Relaxed crystal structures

Pt3Ge5 (P4/mmm), relaxed in r2SCAN:
{"group": "P4/mmm", "cell": {"a": 4.046, "c": 8.897}, "sites": [["Pt", "1a", 0, 0, 0], ["Pt", "2h", 0.5, 0.5, 0.3472], ["Ge", "1b", 0, 0, 0.5], ["Ge", "4i", 0, 0.5, 0.1808]]}

Pt3Ge5 (Pnma), relaxed in r2SCAN:
{"group": "Pnma", "cell": {"a": 27.558, "b": 3.359, "c": 6.192}, "sites": [["Pt", "4c", 0.004, 0.25, 0.195], ["Pt", "4c", 0.2008, 0.25, 0.2072], ["Pt", "4c", 0.3967, 0.25, 0.2069], ["Ge", "4c", 0.0427, 0.25, 0.5606], ["Ge", "4c", 0.1652, 0.25, 0.8324], ["Ge", "4c", 0.237, 0.25, 0.5814], ["Ge", "4c", 0.3598, 0.25, 0.8385], ["Ge", "4c", 0.4318, 0.25, 0.587]]}

Pt3Ge5 (P63/mmc), relaxed in r2SCAN:
{"group": "P6_3/mmc", "cell": {"a": 4.106, "c": 19.58}, "sites": [["Pt", "2a", 0, 0, 0], ["Pt", "4f", "1/3", "2/3", 0.1804], ["Ge", "4f", "1/3", "2/3", 0.0504], ["Ge", "4e", 0, 0, 0.135], ["Ge", "2d", "1/3", "2/3", 0.75]]}

Pt3Ge5 (Pnma), relaxed in r2SCAN:
{"group": "Pnma", "cell": {"a": 26.844, "b": 3.613, "c": 5.971}, "sites": [["Pt", "4c", 0.0059, 0.25, 0.1986], ["Pt", "4c", 0.1977, 0.25, 0.0635], ["Pt", "4c", 0.3091, 0.25, 0.1689], ["Ge", "4c", 0.0402, 0.25, 0.5901], ["Ge", "4c", 0.1273, 0.25, 0.788], ["Ge", "4c", 0.2353, 0.25, 0.4484], ["Ge", "4c", 0.3469, 0.25, 0.7781], ["Ge", "4c", 0.4315, 0.25, 0.5761]]}

Pt3Ge5 (Pmn21), relaxed in r2SCAN:
{"group": "Pmn2_1", "cell": {"a": 3.532, "b": 66.436, "c": 6.168}, "sites": [["Pt", "2a", 0, 0.5725, 0.3015], ["Pt", "2a", 0, 0.6952, 0.1982], ["Pt", "2a", 0, 0.8178, 0.305], ["Pt", "2a", 0, 0.9404, 0.1987], ["Pt", "2a", 0, 0.063, 0.305], ["Pt", "2a", 0, 0.1856, 0.1987], ["Pt", "2a", 0, 0.3082, 0.3047], ["Pt", "2a", 0, 0.4314, 0.2092], ["Pt", "2a", 0, 0.6517, 0.2921], ["Pt", "2a", 0, 0.7743, 0.2114], ["Pt", "2a", 0, 0.8969, 0.2918], ["Pt", "2a", 0, 0.0195, 0.2117], ["Pt", "2a", 0, 0.1421, 0.2917], ["Pt", "2a", 0, 0.2647, 0.2117], ["Pt", "2a", 0, 0.3875, 0.2927], ["Ge", "2a", 0, 0.5893, 0.9416], ["Ge", "2a", 0, 0.7109, 0.5673], ["Ge", "2a", 0, 0.8335, 0.9358], ["Ge", "2a", 0, 0.9561, 0.5677], ["Ge", "2a", 0, 0.0787, 0.936], ["Ge", "2a", 0, 0.2014, 0.5674], ["Ge", "2a", 0, 0.3238, 0.9356], ["Ge", "2a", 0, 0.4459, 0.5863], ["Ge", "2a", 0, 0.6363, 0.6601], ["Ge", "2a", 0, 0.7589, 0.8431], ["Ge", "2a", 0, 0.8815, 0.6603], ["Ge", "2a", 0, 0.0041, 0.8434], ["Ge", "2a", 0, 0.1267, 0.6603], ["Ge", "2a", 0, 0.2493, 0.8428], ["Ge", "2a", 0, 0.3717, 0.6609], ["Ge", "2a", 0, 0.546, 0.5811], ["Ge", "2a", 0, 0.6663, 0.9087], ["Ge", "2a", 0, 0.7889, 0.5943], ["Ge", "2a", 0, 0.9115, 0.9089], ["Ge", "2a", 0, 0.0341, 0.5947], ["Ge", "2a", 0, 0.1568, 0.9087], ["Ge", "2a", 0, 0.2793, 0.5947], ["Ge", "2a", 0, 0.4014, 0.9116], ["Ge", "2a", 0, 0.483, 0.6658], ["Ge", "2a", 0, 0.5121, 0.4251]]}

Pt3Ge5 (C2/m), relaxed in r2SCAN:
{"group": "C2/m", "cell": {"a": 20.619, "b": 3.629, "c": 8.105, "beta": 108.2}, "sites": [["Pt", "2a", 0, 0, 0], ["Pt", "2d", 0, 0.5, 0.5], ["Pt", "4i", 0.2049, 0, 0.5591], ["Pt", "4i", 0.6992, 0, 0.059], ["Ge", "4i", 0.1115, 0, 0.944], ["Ge", "4i", 0.7142, 0, 0.7736], ["Ge", "4i", 0.3412, 0, 0.6713], ["Ge", "4i", 0.9126, 0, 0.3847], ["Ge", "4i", 0.5314, 0, 0.2279]]}

Pt3Ge5 (Pmn21), relaxed in r2SCAN:
{"group": "Pmn2_1", "cell": {"a": 3.406, "b": 27.04, "c": 6.233}, "sites": [["Pt", "2a", 0, 0.852, 0.195], ["Pt", "2a", 0, 0.0484, 0.2059], ["Pt", "2a", 0, 0.1566, 0.3032], ["Pt", "2a", 0, 0.3538, 0.2923], ["Pt", "2a", 0, 0.5488, 0.2931], ["Pt", "2a", 0, 0.7438, 0.2906], ["Ge", "2a", 0, 0.8904, 0.5598], ["Ge", "2a", 0, 0.0116, 0.8387], ["Ge", "2a", 0, 0.0839, 0.585], ["Ge", "2a", 0, 0.1954, 0.9377], ["Ge", "2a", 0, 0.3178, 0.6642], ["Ge", "2a", 0, 0.3895, 0.9201], ["Ge", "2a", 0, 0.5129, 0.6643], ["Ge", "2a", 0, 0.5847, 0.9238], ["Ge", "2a", 0, 0.7065, 0.6574], ["Ge", "2a", 0, 0.779, 0.9121]]}

Pt3Ge5 (Pm), relaxed in r2SCAN:
{"group": "Pm", "cell": {"a": 16.194, "b": 7.001, "c": 6.269, "beta": 89.78}, "sites": [["Ge", "1a", 0.002, 0, 0.175], ["Pt", "1a", 0.3212, 0, 0.152], ["Pt", "1a", 0.4942, 0, 0.2377], ["Pt", "1a", 0.831, 0, 0.232], ["Pt", "1b", -0.001, 0.5, 0.1433], ["Pt", "1b", 0.3145, 0.5, 0.1489], ["Pt", "1b", 0.5013, 0.5, 0.2403], ["Pt", "1b", 0.8121, 0.5, 0.229], ["Pt", "2c", 0.9795, 0.2894, 0.7364], ["Pt", "2c", 0.6614, 0.2236, 0.7293], ["Pt", "2c", 0.4825, 0.27, 0.6387], ["Pt", "2c", 0.1609, 0.2286, 0.653], ["Ge", "1a", 0.0471, 0, 0.5596], ["Ge", "1a", 0.2652, 0, 0.7847], ["Ge", "1a", 0.3845, 0, 0.5327], ["Ge", "1a", 0.5511, 0, 0.8661], ["Ge", "1a", 0.7685, 0, 0.6003], ["Ge", "1a", 0.8922, 0, 0.8473], ["Ge", "1b", 0.0746, 0.5, 0.4954], ["Ge", "1b", 0.2516, 0.5, 0.7798], ["Ge", "1b", 0.3732, 0.5, 0.5232], ["Ge", "1b", 0.5721, 0.5, 0.8774], ["Ge", "1b", 0.7472, 0.5, 0.5977], ["Ge", "1b", 0.8653, 0.5, 0.8536], ["Ge", "2c", 0.9133, 0.274, 0.3871], ["Ge", "2c", 0.7221, 0.2351, 0.0969], ["Ge", "2c", 0.6016, 0.2404, 0.3515], ["Ge", "2c", 0.4188, 0.2584, 0.005], ["Ge", "2c", 0.2208, 0.2406, 0.286], ["Ge", "2c", 0.102, 0.2596, 0.0232]]}

Pt3Ge5 (P21/c), no spin, relaxed in r2SCAN:
{"group": "P2_1/n", "cell": {"a": 27.335, "b": 6.151, "c": 6.82, "beta": 90.17}, "sites": [["Pt", "4e", 0.0068, 0.1979, 0.1077], ["Pt", "4e", 0.0033, 0.1973, 0.6447], ["Pt", "4e", 0.1981, 0.2061, 0.1509], ["Pt", "4e", 0.2043, 0.2069, 0.5995], ["Pt", "4e", 0.3984, 0.2094, 0.097], ["Pt", "4e", 0.3938, 0.2047, 0.6502], ["Ge", "4e", 0.0493, 0.5642, 0.118], ["Ge", "4e", 0.037, 0.5728, 0.6327], ["Ge", "4e", 0.1587, 0.8316, 0.1325], ["Ge", "4e", 0.1705, 0.8289, 0.6158], ["Ge", "4e", 0.232, 0.5834, 0.1359], ["Ge", "4e", 0.2437, 0.5811, 0.6173], ["Ge", "4e", 0.3631, 0.841, 0.1135], ["Ge", "4e", 0.3537, 0.8321, 0.6318], ["Ge", "4e", 0.4354, 0.5926, 0.118], ["Ge", "4e", 0.4287, 0.5852, 0.6325]]}

Pt3Ge5 (P21), no spin, relaxed in r2SCAN:
{"group": "P2_1", "cell": {"a": 27.012, "b": 6.186, "c": 6.856, "beta": 90.2}, "sites": [["Pt", "2a", 0.853, 0.195, 0.1075], ["Pt", "2a", 0.8512, 0.1952, 0.6413], ["Pt", "2a", 0.047, 0.2037, 0.145], ["Pt", "2a", 0.05, 0.2058, 0.6049], ["Pt", "2a", 0.1591, 0.2987, 0.111], ["Pt", "2a", 0.1557, 0.2996, 0.6449], ["Pt", "2a", 0.3507, 0.2916, 0.1532], ["Pt", "2a", 0.3581, 0.2901, 0.5985], ["Pt", "2a", 0.5525, 0.2889, 0.0945], ["Pt", "2a", 0.5445, 0.2941, 0.6556], ["Pt", "2a", 0.7407, 0.2916, 0.1498], ["Pt", "2a", 0.7453, 0.2877, 0.5951], ["Ge", "2a", 0.8955, 0.5579, 0.1174], ["Ge", "2a", 0.8854, 0.5678, 0.6304], ["Ge", "2a", 0.0073, 0.8338, 0.1298], ["Ge", "2a", 0.0149, 0.8373, 0.6193], ["Ge", "2a", 0.0815, 0.5841, 0.1307], ["Ge", "2a", 0.0875, 0.5882, 0.6209], ["Ge", "2a", 0.2024, 0.9334, 0.1203], ["Ge", "2a", 0.1901, 0.927, 0.6334], ["Ge", "2a", 0.3111, 0.6638, 0.1338], ["Ge", "2a", 0.324, 0.6657, 0.6175], ["Ge", "2a", 0.3838, 0.9152, 0.1385], ["Ge", "2a", 0.3978, 0.916, 0.6172], ["Ge", "2a", 0.519, 0.6637, 0.111], ["Ge", "2a", 0.505, 0.6679, 0.632], ["Ge", "2a", 0.5918, 0.917, 0.1162], ["Ge", "2a", 0.5787, 0.9212, 0.6379], ["Ge", "2a", 0.7003, 0.6635, 0.1318], ["Ge", "2a", 0.7105, 0.655, 0.6112], ["Ge", "2a", 0.7756, 0.9114, 0.1301], ["Ge", "2a", 0.7824, 0.9066, 0.6164]]}

Pt3Ge5 (P21), relaxed in r2SCAN:
{"group": "P2_1", "cell": {"a": 27.012, "b": 6.186, "c": 6.855, "beta": 90.2}, "sites": [["Pt", "2a", 0.853, 0.195, 0.1075], ["Pt", "2a", 0.8512, 0.1951, 0.6413], ["Pt", "2a", 0.047, 0.2037, 0.145], ["Pt", "2a", 0.05, 0.2058, 0.6049], ["Pt", "2a", 0.1591, 0.2987, 0.1109], ["Pt", "2a", 0.1557, 0.2996, 0.6448], ["Pt", "2a", 0.3507, 0.2916, 0.1532], ["Pt", "2a", 0.3581, 0.2901, 0.5985], ["Pt", "2a", 0.5525, 0.2889, 0.0945], ["Pt", "2a", 0.5445, 0.2941, 0.6556], ["Pt", "2a", 0.7407, 0.2916, 0.1498], ["Pt", "2a", 0.7453, 0.2877, 0.5952], ["Ge", "2a", 0.8955, 0.5579, 0.1174], ["Ge", "2a", 0.8854, 0.5678, 0.6304], ["Ge", "2a", 0.0073, 0.8338, 0.1299], ["Ge", "2a", 0.0149, 0.8373, 0.6193], ["Ge", "2a", 0.0815, 0.5841, 0.1307], ["Ge", "2a", 0.0875, 0.5882, 0.6209], ["Ge", "2a", 0.2024, 0.9334, 0.1203], ["Ge", "2a", 0.1901, 0.927, 0.6334], ["Ge", "2a", 0.3111, 0.6638, 0.1338], ["Ge", "2a", 0.324, 0.6657, 0.6175], ["Ge", "2a", 0.3838, 0.9152, 0.1385], ["Ge", "2a", 0.3978, 0.916, 0.6172], ["Ge", "2a", 0.519, 0.6637, 0.111], ["Ge", "2a", 0.5051, 0.6679, 0.632], ["Ge", "2a", 0.5918, 0.917, 0.1162], ["Ge", "2a", 0.5787, 0.9212, 0.6379], ["Ge", "2a", 0.7003, 0.6635, 0.1318], ["Ge", "2a", 0.7105, 0.655, 0.6112], ["Ge", "2a", 0.7756, 0.9114, 0.1302], ["Ge", "2a", 0.7824, 0.9066, 0.6164]]}

Pt2Ge3 (P21/c), no spin, relaxed in r2SCAN:
{"group": "P2_1/a", "cell": {"a": 16.435, "b": 6.201, "c": 6.896, "beta": 90.05}, "sites": [["Pt", "4e", 0.0085, 0.1973, 0.1128], ["Pt", "4e", 0.0058, 0.1972, 0.6383], ["Pt", "4e", 0.3274, 0.2066, 0.1419], ["Pt", "4e", 0.3316, 0.2082, 0.6072], ["Ge", "4e", 0.0776, 0.5609, 0.1203], ["Ge", "4e", 0.0641, 0.5677, 0.6301], ["Ge", "4e", 0.2626, 0.8375, 0.1293], ["Ge", "4e", 0.2734, 0.8405, 0.6201], ["Ge", "4e", 0.3846, 0.5873, 0.1291], ["Ge", "4e", 0.3924, 0.5898, 0.6207]]}
